Relaxed crystal structures

Bi2Ge2Se5 (P-3m1), relaxed in r2SCAN:
{"group": "P-3m1", "cell": {"a": 4.081, "c": 16.677}, "sites": [["Bi", "2c", 0, 0, 0.3098], ["Ge", "2d", "1/3", "2/3", 0.0958], ["Se", "1a", 0, 0, 0], ["Se", "2d", "1/3", "2/3", 0.4049], ["Se", "2d", "1/3", "2/3", 0.8103]]}

Ge2Sb2S5 (P-3m1), relaxed in r2SCAN:
{"group": "P-3m1", "cell": {"a": 3.787, "c": 17.573}, "sites": [["Ge", "2c", 0, 0, 0.3394], ["Sb", "2d", "1/3", "2/3", 0.106], ["S", "1a", 0, 0, 0], ["S", "2d", "1/3", "2/3", 0.4072], ["S", "2d", "1/3", "2/3", 0.8091]]}
